Relaxed surfaces of Sc3Ta2B8Pb2 (P-6m2)

Miller indices refer to the conventional cell with roughly a = 3.2 Å, c = 21.8 Å. A slab's termination, or an adsorbate's site, needn't be the most stable one. Unless it was free, the lattice is the bulk crystal's, which may come from another functional.

A (0001) slab (8 B, 2 Pb, 3 Sc and 2 Ta atoms), relaxed in r2SCAN:
15
Lattice="3.1415 0 0 -1.5708 2.7206 0 0 0 33.6902" pbc="T T F"
Pb 0 1.814 7.373
Sc 0 0 10.12
B 1.571 0.907 11.768
B 0 1.814 11.775
Ta 0 0 13.436
B 1.571 0.907 15.097
B 0 1.814 15.098
Sc 0 0 16.845
B 1.571 0.907 18.593
B 0 1.814 18.592
Ta 0 0 20.255
B 1.571 0.907 21.922
B 0 1.814 21.915
Sc 0 0 23.57
Pb 0 1.814 26.317

A (11-20) slab (56 B, 14 Pb, 21 Sc and 14 Ta atoms), relaxed in r2SCAN:
105
Lattice="5.4413 0 0 0 22.0886 0 0 0 24.3245" pbc="T T F"
Pb 4.667 9.44 6.969
Pb 4.667 12.648 6.969
Sc 2.702 6.283 7.107
Sc 2.702 15.806 7.107
Sc 2.699 0 7.373
B 0.857 4.849 7.509
B 4.541 4.854 7.515
B 0.857 17.239 7.509
B 4.541 17.235 7.515
B 0.846 1.83 7.566
B 4.551 1.828 7.569
Ta 2.701 3.304 7.602
Ta 2.701 18.785 7.602
B 0.846 20.259 7.566
B 4.551 20.261 7.569
Pb 2.007 9.076 8.473
Pb 2.007 13.013 8.473
Sc 5.424 6.675 8.876
Sc 5.424 15.414 8.876
Sc 5.419 0 9.033
B 1.795 5.004 9.021
B 3.602 5.018 9.023
B 1.795 17.085 9.021
B 3.602 17.07 9.023
B 1.791 1.722 9.076
B 3.605 1.722 9.078
Ta 5.416 3.381 9.095
Ta 5.416 18.708 9.095
B 1.791 20.367 9.076
B 3.605 20.367 9.078
Pb 4.659 9.439 10.268
Pb 4.659 12.65 10.268
Sc 2.696 6.759 10.531
Sc 2.696 15.33 10.531
Sc 2.697 0 10.623
B 0.89 1.743 10.63
B 4.505 1.741 10.63
Ta 2.697 3.413 10.636
B 0.887 5.111 10.593
B 4.508 5.102 10.594
B 0.887 16.978 10.593
B 4.508 16.987 10.594
Ta 2.697 18.676 10.636
B 0.89 20.345 10.63
B 4.505 20.348 10.63
Sc 5.418 0 12.162
B 1.79 1.749 12.162
B 3.605 1.75 12.162
Ta 5.418 3.444 12.162
B 1.791 5.111 12.162
B 3.604 5.118 12.162
Sc 5.413 6.808 12.162
Pb 1.951 9.435 12.162
Pb 1.951 12.653 12.162
Sc 5.413 15.281 12.162
B 1.791 16.978 12.162
B 3.604 16.97 12.162
Ta 5.418 18.644 12.162
B 1.79 20.34 12.162
B 3.605 20.339 12.162
Sc 2.697 0 13.701
B 0.89 1.743 13.695
B 4.505 1.741 13.695
Ta 2.697 3.413 13.688
B 0.887 5.111 13.732
B 4.508 5.102 13.73
B 0.887 16.978 13.732
B 4.508 16.987 13.73
Ta 2.697 18.676 13.688
B 0.89 20.345 13.695
B 4.505 20.348 13.695
Sc 2.696 6.759 13.793
Sc 2.696 15.33 13.793
Pb 4.659 9.439 14.057
Pb 4.659 12.65 14.057
B 1.791 1.722 15.248
B 3.605 1.722 15.246
Ta 5.416 3.381 15.229
Ta 5.416 18.708 15.229
B 1.791 20.367 15.248
B 3.605 20.367 15.246
Sc 5.419 0 15.292
B 1.795 5.004 15.303
B 3.602 5.018 15.301
B 1.795 17.085 15.303
B 3.602 17.07 15.301
Sc 5.424 6.675 15.448
Sc 5.424 15.414 15.448
Pb 2.007 9.076 15.852
Pb 2.007 13.013 15.852
Ta 2.701 3.304 16.723
Ta 2.701 18.785 16.723
B 0.846 1.83 16.758
B 4.551 1.828 16.755
B 0.857 4.849 16.816
B 4.541 4.854 16.81
B 0.857 17.239 16.816
B 4.541 17.235 16.81
B 0.846 20.259 16.758
B 4.551 20.261 16.755
Sc 2.699 0 16.952
Sc 2.702 6.283 17.217
Sc 2.702 15.806 17.217
Pb 4.667 9.44 17.356
Pb 4.667 12.648 17.356

A (10-13) slab (40 B, 10 Pb, 15 Sc and 10 Ta atoms), relaxed in r2SCAN with the first 32 atoms held:
75
Lattice="3.1415 0 0 1.5708 23.5483 0 0 0 29.2528" pbc="T T F"
B 1.571 3.19 12.282
B 1.571 19.395 12.469
Ta 3.142 1.31 12.554
Ta 3.142 17.524 12.744
B 3.142 22.986 12.829
Pb 3.142 7.555 12.928
B 1.571 15.652 13.02
Sc 3.142 4.421 13.703
B 1.571 22.672 13.68
B 3.142 15.33 13.867
Sc 3.142 20.719 13.925
B 1.571 2.553 13.98
Pb 3.142 10.649 14.071
Sc 1.571 13.47 14.147
B 1.571 18.767 14.171
B 3.142 2.247 14.834
B 3.142 18.452 15.021
Ta 1.571 0.367 15.106
Ta 1.571 16.581 15.296
B 1.571 22.043 15.381
Pb 1.571 6.612 15.48
B 3.142 14.709 15.572
B 3.142 21.729 16.232
Sc 1.571 3.478 16.255
B 1.571 14.387 16.419
B 3.142 1.61 16.532
Sc 1.571 19.776 16.477
Pb 1.571 9.706 16.623
Sc 3.142 12.527 16.699
B 3.142 17.824 16.723
B 1.571 1.304 17.386
B 1.571 17.509 17.573
Ta 3.142 2.996 7.679
B 1.571 1.325 7.852
Sc 3.142 6.087 8.41
B 3.142 0.912 8.544
Sc 3.142 22.49 8.829
B 1.571 4.315 8.888
B 1.571 20.599 9.242
B 3.142 4.071 9.749
Pb 1.571 8.501 9.829
B 3.142 20.23 9.849
Ta 1.571 2.208 10.078
B 3.142 0.311 10.282
Ta 1.571 18.482 10.335
B 3.142 16.745 10.553
B 1.571 0.025 11.127
Sc 1.571 5.388 11.091
Pb 1.571 11.647 11.154
B 1.571 16.276 11.215
Sc 1.571 21.657 11.427
B 3.142 3.493 11.458
Sc 3.142 14.458 11.518
B 3.142 19.701 11.655
Ta 1.571 22.933 17.618
Ta 3.142 15.648 17.781
B 3.142 21.112 17.975
B 1.571 13.796 18.119
Pb 3.142 5.667 18.405
B 1.571 20.767 18.652
Sc 3.142 2.585 18.912
B 3.142 13.443 18.94
B 1.571 0.596 19.105
Sc 3.142 18.898 19.057
Sc 1.571 11.552 19.258
B 1.571 16.911 19.321
B 3.142 0.399 19.586
Pb 3.142 8.776 19.566
B 3.142 16.451 19.996
Ta 1.571 14.741 20.237
B 3.142 12.965 20.706
Pb 1.571 4.774 21.224
B 1.571 12.616 21.386
Sc 3.142 10.967 22.071
Pb 1.571 7.944 22.287

A (11-23) slab (56 B, 14 Pb, 21 Sc and 14 Ta atoms), relaxed in r2SCAN:
105
Lattice="5.4413 0 0 2.7206 22.5857 0 0 0 25.5387" pbc="T T F"
Pb 4.503 12.625 7.287
Ta 5.445 18.467 7.663
Sc 5.456 5.621 7.842
B 3.61 19.826 7.865
B 7.28 19.825 7.864
B 1.938 4.204 7.985
B 3.521 4.203 7.985
Sc 2.731 15.099 7.997
Sc 5.444 21.741 8.121
Pb 1.759 8.532 8.166
Pb 1.797 11.769 8.557
B 4.559 16.571 8.644
B 6.337 16.565 8.641
B 0.856 0.853 8.729
B 4.585 0.856 8.723
Ta 2.721 2.339 9.052
Ta 2.723 18.04 9.052
B 0.894 3.926 9.312
B 4.556 3.919 9.308
B 4.544 19.678 9.389
B 6.344 19.676 9.389
Sc 2.727 5.691 9.626
Sc 5.452 14.481 9.585
Pb 4.567 8.188 9.684
Sc 2.723 21.325 9.698
B 3.636 16.033 10.065
B 7.258 16.031 10.065
B 1.808 0.422 10.157
B 3.634 0.426 10.158
Pb 4.544 11.486 10.395
Ta 5.444 2.052 10.547
Ta 5.445 17.668 10.534
B 1.814 3.678 10.876
B 3.627 3.683 10.877
B 3.635 19.272 10.885
B 7.254 19.274 10.885
Sc 5.438 5.327 11.17
Sc 2.725 14.036 11.156
Sc 5.444 20.976 11.273
Pb 1.805 7.989 11.506
B 4.529 15.649 11.596
B 6.353 15.64 11.596
B 0.913 0.091 11.665
B 4.531 0.089 11.663
Ta 2.722 1.719 12.042
Ta 2.722 17.271 12.005
Pb 1.832 11.1 12.201
B 0.904 3.386 12.427
B 4.529 3.376 12.422
B 4.533 18.921 12.388
B 6.354 18.92 12.389
Sc 5.423 13.641 12.741
Sc 2.702 5.012 12.798
Sc 2.723 20.619 12.769
B 3.625 15.267 13.112
B 7.25 15.277 13.117
B 4.533 22.317 13.151
B 6.354 22.319 13.15
Pb 4.552 7.553 13.337
Ta 5.442 1.382 13.534
Ta 5.443 16.934 13.497
B 1.808 3.004 13.942
B 3.633 3.013 13.943
B 3.634 18.562 13.874
B 7.251 18.564 13.875
Pb 4.525 10.664 14.033
Sc 5.444 20.262 14.266
Sc 5.446 4.617 14.382
Sc 2.718 13.326 14.369
B 4.534 14.975 14.663
B 6.348 14.97 14.662
B 3.635 21.966 14.654
B 7.254 21.965 14.654
Ta 2.724 0.985 15.005
Ta 2.723 16.601 14.992
Pb 1.824 7.167 15.144
B 4.529 18.231 15.382
B 6.355 18.227 15.381
B 0.915 2.62 15.474
B 4.538 2.622 15.473
Sc 2.723 19.914 15.841
Pb 1.847 10.465 15.855
Sc 5.448 12.962 15.913
Sc 2.731 4.172 15.954
B 6.344 21.563 16.149
B 1.836 14.734 16.231
B 3.615 14.727 16.227
B 4.544 21.561 16.15
Ta 5.444 0.613 16.487
Ta 5.442 16.314 16.486
B 3.577 17.8 16.81
B 7.305 17.797 16.816
B 1.838 2.082 16.895
B 3.616 2.088 16.898
Pb 4.517 6.884 16.982
Pb 4.48 10.121 17.373
Sc 5.444 19.498 17.417
Sc 5.452 3.554 17.542
B 4.658 14.449 17.554
B 6.242 14.451 17.554
Sc 2.735 13.032 17.697
B 3.61 21.413 17.674
B 7.28 21.414 17.675
Ta 2.724 0.186 17.876
Pb 1.782 6.028 18.252

A (11-23) slab (56 B, 14 Pb, 21 Sc and 14 Ta atoms), relaxed in r2SCAN with the first 45 atoms held:
105
Lattice="5.4413 0 0 2.7206 22.5857 0 0 0 28.0375" pbc="T T F"
Ta 5.441 17.615 11.772
B 1.814 3.645 12.004
B 3.628 3.653 12.005
Pb 4.534 11.431 12.059
B 3.628 19.239 12.118
B 7.255 19.239 12.118
Sc 5.441 5.264 12.349
Sc 5.441 20.947 12.483
Sc 2.721 14.044 12.616
B 0.907 0.07 12.847
B 4.534 0.069 12.847
Pb 1.814 7.877 12.907
B 4.534 15.664 12.962
B 6.348 15.655 12.96
Ta 2.721 1.693 13.193
Ta 2.721 17.287 13.308
B 0.907 3.326 13.542
B 4.534 3.317 13.54
Pb 1.814 11.103 13.595
B 4.534 18.912 13.654
B 6.348 18.911 13.654
Sc 2.721 4.937 13.885
Sc 2.721 20.619 14.019
Sc 5.441 13.716 14.152
Pb 4.534 7.55 14.443
B 4.534 22.327 14.383
B 6.348 22.328 14.383
B 3.628 15.327 14.496
B 7.255 15.336 14.498
Ta 5.441 1.366 14.73
Ta 5.441 16.96 14.844
B 1.814 2.989 15.076
B 3.628 2.998 15.078
Pb 4.534 10.776 15.131
B 3.628 18.583 15.19
B 7.255 18.584 15.191
Sc 5.441 4.609 15.422
Sc 5.441 20.292 15.555
Sc 2.721 13.389 15.688
B 3.628 22 15.919
B 7.255 21.999 15.919
Pb 1.814 7.222 15.979
B 4.534 15.008 16.034
B 6.348 15 16.032
Ta 2.721 1.038 16.266
Pb 1.917 13.096 6.958
Sc 5.404 15.547 7.725
Pb 4.641 12.436 8.332
B 3.6 16.908 8.447
B 7.281 16.889 8.433
Ta 5.442 18.369 8.839
B 3.591 19.821 9.122
B 7.295 19.817 9.117
Sc 5.438 21.658 9.31
Sc 2.724 14.832 9.426
B 0.871 0.821 9.884
B 4.574 0.82 9.883
B 4.538 16.405 9.884
B 6.346 16.399 9.882
Pb 1.902 11.8 10.044
Ta 2.723 2.291 10.246
Ta 2.718 17.985 10.296
B 0.877 3.842 10.513
B 4.57 3.838 10.511
Sc 2.727 5.348 10.506
B 4.536 19.603 10.615
B 6.345 19.602 10.615
Sc 2.719 21.301 10.927
Sc 5.443 14.37 10.988
Pb 4.452 8.262 11.243
B 1.815 0.391 11.329
B 3.627 0.392 11.33
B 3.633 15.992 11.415
B 7.245 16.003 11.419
Ta 5.441 2.016 11.691
Ta 2.72 16.637 16.346
B 0.912 2.661 16.623
B 4.525 2.65 16.618
B 4.536 18.262 16.708
B 6.347 18.261 16.708
Pb 1.732 10.391 16.795
Sc 2.722 4.283 17.05
Sc 2.719 19.938 17.111
B 4.536 21.635 17.423
B 6.345 21.636 17.423
Sc 5.448 13.305 17.531
B 1.849 14.815 17.526
B 3.598 14.811 17.525
Ta 5.438 0.668 17.742
Ta 5.444 16.362 17.791
Pb 4.623 6.853 17.993
B 1.817 2.248 18.153
B 3.625 2.254 18.155
B 3.592 17.832 18.154
B 7.294 17.833 18.154
Sc 5.445 3.821 18.611
Sc 5.438 19.581 18.727
B 3.591 21.418 18.915
B 7.295 21.422 18.92
Ta 2.722 0.284 19.198
B 0.879 1.745 19.59
B 4.561 1.764 19.604
Pb 1.92 6.217 19.706
Sc 2.684 3.106 20.312
Pb 4.638 5.557 21.08

A (11-22) slab (56 B, 14 Pb, 21 Sc and 14 Ta atoms), relaxed in r2SCAN with the first 40 atoms held:
105
Lattice="5.4413 0 0 0 22.3109 0 0 0 25.552" pbc="T T F"
B 1.814 4.574 10.794
B 3.628 4.583 10.795
B 0.907 16.622 10.921
B 4.534 16.631 10.922
Sc 0 6.214 11.027
Ta 2.721 18.275 11.156
Pb 1.814 8.859 11.403
B 0.907 19.918 11.39
B 4.534 19.919 11.39
Sc 2.721 21.647 11.636
B 0.907 1.066 11.882
B 4.534 1.065 11.881
Pb 1.814 12.125 11.868
Ta 2.721 2.709 12.115
Sc 0 14.77 12.244
B 4.534 4.353 12.349
B 0.907 4.362 12.35
B 1.814 16.41 12.477
B 3.628 16.401 12.476
Sc 2.721 5.993 12.582
Ta 0 18.053 12.711
B 1.814 19.698 12.945
B 3.628 19.697 12.945
Pb 4.534 8.638 12.959
Sc 0 21.426 13.191
B 1.814 0.844 13.437
B 3.628 0.845 13.437
Pb 4.534 11.904 13.423
Ta 0 2.488 13.67
Sc 2.721 14.549 13.799
B 1.814 4.132 13.904
B 3.628 4.141 13.905
B 0.907 16.18 14.031
B 4.534 16.188 14.032
Sc 0 5.772 14.137
Ta 2.721 17.832 14.266
Pb 1.814 8.417 14.514
B 0.907 19.475 14.5
B 4.534 19.476 14.5
Sc 2.721 21.205 14.746
Sc 2.692 15.865 7.36
Sc 0.005 6.337 7.619
Ta 0.003 3.32 7.707
B 1.836 4.749 7.725
B 3.611 4.754 7.726
B 0.871 17.23 7.893
B 4.555 17.217 7.888
Pb 1.838 9.521 7.969
Pb 1.887 12.796 8.241
Ta 2.717 18.761 8.188
B 0.872 20.273 8.359
B 4.565 20.274 8.36
Sc 2.72 22.011 8.426
B 0.888 1.575 8.872
B 4.554 1.575 8.871
Ta 2.719 3.094 9.077
Sc 0.001 15.264 9.058
B 0.901 4.786 9.265
B 4.542 4.773 9.262
Sc 2.724 6.397 9.336
Pb 4.591 8.938 9.407
B 1.815 16.893 9.376
B 3.619 16.886 9.374
Ta 5.436 18.509 9.634
Pb 4.576 12.29 9.925
B 1.813 20.151 9.866
B 3.625 20.15 9.867
Sc 5.44 21.862 10.058
B 1.809 1.237 10.328
B 3.632 1.239 10.327
Ta 0 2.927 10.625
Sc 2.727 14.966 10.654
B 0.908 0.622 14.972
B 4.533 0.62 14.972
Ta 2.723 2.263 15.208
B 0.916 3.92 15.444
B 4.529 3.926 15.447
Pb 1.901 11.685 15.405
Sc 5.433 14.338 15.46
B 1.816 16.004 15.596
B 3.622 15.998 15.594
Sc 2.717 5.527 15.762
Ta 5.439 17.631 15.782
B 1.813 19.271 16.025
B 3.627 19.271 16.025
Sc 0 20.947 16.283
Pb 4.461 8.512 16.526
B 1.844 0.439 16.582
B 3.598 0.439 16.582
Ta 0 2.044 16.685
B 1.849 3.554 16.915
B 3.593 3.557 16.917
B 0.878 15.93 17.114
B 4.562 15.927 17.111
Pb 4.607 11.819 17.33
Sc 2.723 14.428 17.284
Ta 2.72 17.468 17.257
Sc 0.014 4.967 17.495
B 0.873 18.949 17.507
B 4.568 18.948 17.506
B 0.778 0.251 17.852
B 4.664 0.252 17.853
Pb 1.727 7.513 17.944
Sc 2.719 20.66 17.903
Pb 1.885 10.517 18.521

A (11-21) slab (56 B, 14 Pb, 21 Sc and 14 Ta atoms), relaxed in r2SCAN with the first 41 atoms held:
105
Lattice="5.4413 0 0 2.7206 22.1444 0 0 0 25.6781" pbc="T T F"
Ta 5.441 18.412 10.819
B 3.628 20.068 10.937
B 7.255 20.068 10.937
Sc 5.441 21.81 11.061
B 0.907 1.408 11.184
B 4.534 1.407 11.184
Ta 2.721 3.064 11.302
B 0.907 4.729 11.421
B 4.534 4.72 11.42
Sc 2.721 6.372 11.537
Pb 4.534 9.037 11.727
Pb 4.534 12.327 11.961
Sc 2.721 14.992 12.15
B 4.534 16.644 12.268
B 6.348 16.636 12.267
Ta 2.721 18.3 12.386
B 4.534 19.957 12.503
B 6.348 19.956 12.503
Sc 2.721 21.699 12.627
B 1.814 1.296 12.751
B 3.628 1.297 12.751
Ta 5.441 2.953 12.869
B 1.814 4.609 12.987
B 3.628 4.617 12.987
Sc 5.441 6.261 13.104
Pb 1.814 8.926 13.294
Pb 1.814 12.216 13.528
Sc 5.441 14.881 13.717
B 3.628 16.524 13.834
B 7.255 16.533 13.835
Ta 5.441 18.189 13.952
B 3.628 19.845 14.07
B 7.255 19.846 14.07
Sc 5.441 21.587 14.194
B 0.907 1.185 14.318
B 4.534 1.185 14.318
Ta 2.721 2.841 14.436
B 0.907 4.506 14.554
B 4.534 4.497 14.554
Sc 2.721 6.149 14.671
Pb 4.534 8.814 14.861
Sc 5.412 15.762 7.183
B 3.591 17.149 7.637
B 7.274 17.134 7.633
Ta 5.438 18.704 7.823
Sc 5.441 22.04 7.821
B 3.585 20.19 7.883
B 7.291 20.193 7.885
B 0.87 1.718 8.144
B 4.575 1.717 8.144
Sc 2.718 6.218 8.058
Ta 2.723 3.2 8.292
B 0.88 4.764 8.33
B 4.563 4.77 8.332
Pb 4.64 9.609 8.257
Pb 4.641 12.82 8.288
Sc 2.718 15.267 8.929
B 4.534 16.915 9.138
B 6.339 16.909 9.136
Ta 2.715 18.535 9.296
B 4.533 20.201 9.395
B 6.346 20.2 9.396
Sc 2.72 21.924 9.471
B 1.814 1.497 9.638
B 3.627 1.497 9.64
Pb 1.956 8.917 9.677
Ta 5.439 3.155 9.779
B 1.818 4.779 9.846
B 3.623 4.792 9.848
Sc 5.442 6.461 9.87
Pb 1.874 12.325 9.993
Sc 5.446 15.078 10.551
B 3.632 16.741 10.701
B 7.249 16.75 10.702
Sc 2.711 14.793 15.395
B 4.536 16.468 15.41
B 6.342 16.462 15.408
Pb 4.627 12.157 15.525
Ta 2.718 18.101 15.474
B 4.535 19.755 15.617
B 6.347 19.756 15.616
Sc 2.72 21.473 15.783
B 1.815 1.053 15.86
B 3.627 1.054 15.861
Ta 5.446 2.713 15.952
B 1.821 4.35 16.125
B 3.626 4.34 16.121
Sc 5.439 5.984 16.327
Pb 1.719 9.095 16.858
B 3.599 16.503 16.929
B 7.281 16.498 16.924
Ta 5.44 18.05 16.965
B 3.588 19.54 17.11
B 7.294 19.54 17.109
Sc 5.443 15.015 17.211
B 0.869 1.057 17.369
B 4.574 1.061 17.371
Ta 2.722 2.553 17.435
Pb 1.872 12.409 17.448
Sc 5.44 21.358 17.436
B 0.882 4.088 17.622
B 4.566 4.081 17.621
Sc 2.741 5.499 18.111
Pb 4.404 8.133 18.31
Pb 4.593 11.175 18.707

A (11-22) slab (56 B, 14 Pb, 21 Sc and 14 Ta atoms), relaxed in r2SCAN with the first 36 atoms held:
105
Lattice="5.4413 0 0 0 22.3109 0 0 0 25.657" pbc="T T F"
Sc 2.721 5.993 10.898
Ta 0 18.053 11.027
Pb 4.534 8.638 11.275
B 1.814 19.698 11.261
B 3.628 19.697 11.261
Sc 0 21.426 11.507
Pb 4.534 11.904 11.739
B 1.814 0.844 11.753
B 3.628 0.845 11.753
Ta 0 2.488 11.987
Sc 2.721 14.549 12.115
B 1.814 4.132 12.22
B 3.628 4.141 12.222
B 0.907 16.18 12.347
B 4.534 16.188 12.349
Sc 0 5.772 12.454
Ta 2.721 17.832 12.582
Pb 1.814 8.417 12.83
B 0.907 19.475 12.816
B 4.534 19.476 12.816
Sc 2.721 21.205 13.062
B 0.907 0.624 13.308
B 4.534 0.623 13.308
Pb 1.814 11.682 13.294
Ta 2.721 2.267 13.542
Sc 0 14.328 13.67
B 0.907 3.919 13.777
B 4.534 3.911 13.775
B 1.814 15.967 13.904
B 3.628 15.959 13.902
Sc 2.721 5.55 14.009
Ta 0 17.611 14.137
Pb 4.534 8.196 14.385
B 1.814 19.255 14.371
B 3.628 19.254 14.371
Sc 0 20.984 14.617
Sc 5.413 15.671 7.214
Sc 2.723 6.008 7.487
B 0.796 4.669 7.764
B 4.652 4.674 7.77
Pb 4.69 9.476 7.819
B 1.832 17.004 7.759
B 3.591 17.017 7.765
Pb 4.651 12.658 8.129
Ta 5.437 18.556 8.06
B 1.848 20.036 8.225
B 3.587 20.034 8.222
Sc 5.439 21.874 8.288
B 3.576 1.347 8.762
B 1.863 1.351 8.756
Sc 2.716 15.053 8.922
Ta 5.441 2.867 8.95
B 1.834 4.461 9.095
B 3.608 4.474 9.101
Pb 2.031 8.637 9.161
B 0.896 16.674 9.244
B 4.534 16.68 9.246
Sc 0.003 6.288 9.299
Ta 2.715 18.289 9.517
B 0.904 19.941 9.733
B 4.533 19.942 9.732
Pb 1.876 12.043 9.792
Sc 2.719 21.65 9.932
B 0.911 1.044 10.222
B 4.528 1.04 10.221
Ta 2.721 2.693 10.473
Sc 0.005 14.751 10.528
B 0.906 4.333 10.662
B 4.534 4.327 10.662
B 1.807 16.405 10.794
B 3.633 16.396 10.792
B 1.81 0.395 14.832
B 3.632 0.396 14.832
Ta 5.441 2.032 15.035
B 1.814 3.699 15.337
B 3.629 3.698 15.334
Pb 4.635 11.481 15.259
Sc 2.714 14.12 15.341
B 0.902 15.784 15.468
B 4.538 15.79 15.47
Sc 5.44 5.301 15.658
Ta 2.719 17.42 15.656
B 0.907 19.058 15.905
B 4.534 19.058 15.907
Sc 2.72 20.777 16.211
B 0.901 0.142 16.364
B 4.539 0.14 16.364
Pb 1.775 8.178 16.373
Ta 2.721 1.809 16.541
B 0.889 3.32 16.811
B 4.549 3.315 16.806
B 1.84 15.716 16.986
B 3.601 15.719 16.989
Ta 0 17.258 17.13
Pb 1.9 11.566 17.163
Sc 0.003 14.211 17.161
Sc 2.729 4.831 17.301
B 1.854 18.743 17.382
B 3.588 18.743 17.383
Pb 4.489 7.292 17.848
Sc 5.441 20.504 17.81
B 1.835 0.138 17.894
B 3.604 0.14 17.894
Ta 0.001 1.514 17.965
Pb 4.634 10.311 18.35

A (11-21) slab (56 B, 14 Pb, 21 Sc and 14 Ta atoms), relaxed in r2SCAN with the first 41 atoms held:
105
Lattice="5.4413 0 0 2.7206 22.1444 0 0 0 25.6336" pbc="T T F"
B 3.628 16.747 10.89
B 7.255 16.756 10.891
Ta 5.441 18.412 11.008
B 3.628 20.068 11.126
B 7.255 20.068 11.126
Sc 5.441 21.81 11.25
B 0.907 1.408 11.374
B 4.534 1.407 11.374
Ta 2.721 3.064 11.492
B 0.907 4.729 11.61
B 4.534 4.72 11.609
Sc 2.721 6.372 11.727
Pb 4.534 9.037 11.916
Pb 4.534 12.327 12.15
Sc 2.721 14.992 12.34
B 4.534 16.644 12.457
B 6.348 16.636 12.457
Ta 2.721 18.3 12.575
B 4.534 19.957 12.693
B 6.348 19.956 12.693
Sc 2.721 21.699 12.817
B 1.814 1.296 12.941
B 3.628 1.297 12.941
Ta 5.441 2.953 13.058
B 1.814 4.609 13.176
B 3.628 4.617 13.177
Sc 5.441 6.261 13.294
Pb 1.814 8.926 13.483
Pb 1.814 12.216 13.717
Sc 5.441 14.881 13.907
B 3.628 16.524 14.024
B 7.255 16.533 14.024
Ta 5.441 18.189 14.142
B 3.628 19.845 14.26
B 7.255 19.846 14.26
Sc 5.441 21.587 14.384
B 0.907 1.185 14.508
B 4.534 1.185 14.507
Ta 2.721 2.841 14.625
B 0.907 4.506 14.744
B 4.534 4.497 14.743
Pb 1.747 13.137 7.051
Sc 5.448 15.762 7.326
B 3.61 17.202 7.819
B 7.292 17.206 7.81
Ta 5.443 18.719 8.006
Sc 5.438 22.046 8.007
B 3.593 20.215 8.082
B 7.297 20.203 8.071
B 0.871 1.718 8.335
B 4.575 1.719 8.332
Sc 2.729 6.248 8.27
Pb 4.489 12.423 8.352
Ta 2.723 3.207 8.481
B 0.883 4.764 8.522
B 4.566 4.76 8.52
Pb 4.46 9.148 8.491
Sc 2.734 15.297 9.09
B 4.544 16.918 9.315
B 6.352 16.929 9.316
Ta 2.728 18.554 9.495
B 4.536 20.208 9.587
B 6.348 20.203 9.585
Sc 2.72 21.931 9.663
B 1.815 1.501 9.828
B 3.627 1.501 9.828
Ta 5.442 3.154 9.968
B 1.819 4.787 10.039
B 3.626 4.791 10.041
Pb 1.804 9.095 10.008
Sc 5.44 6.454 10.064
Pb 1.804 12.442 10.239
Sc 5.448 15.079 10.707
Sc 2.728 6.174 14.927
Pb 4.524 8.811 15.395
Pb 4.525 12.158 15.626
Sc 2.719 14.799 15.57
B 4.54 16.466 15.595
B 6.347 16.462 15.593
Ta 2.721 18.1 15.666
B 4.536 19.752 15.806
B 6.347 19.752 15.806
B 1.816 1.045 16.047
B 3.627 1.05 16.049
Sc 2.72 21.467 15.971
Ta 5.448 2.699 16.139
B 1.824 4.335 16.319
B 3.632 4.324 16.318
Sc 5.455 5.956 16.544
Pb 1.739 12.105 17.142
B 3.603 16.489 17.112
B 7.286 16.493 17.113
Ta 5.444 18.046 17.153
Pb 1.769 8.83 17.281
B 3.592 19.535 17.299
B 7.296 19.534 17.301
Sc 5.45 15.005 17.363
B 0.872 1.038 17.552
B 4.577 1.05 17.563
Ta 2.722 2.534 17.627
Sc 5.438 21.351 17.626
B 4.571 4.047 17.823
B 0.889 4.052 17.815
Sc 2.727 5.491 18.308
Pb 4.467 8.116 18.583
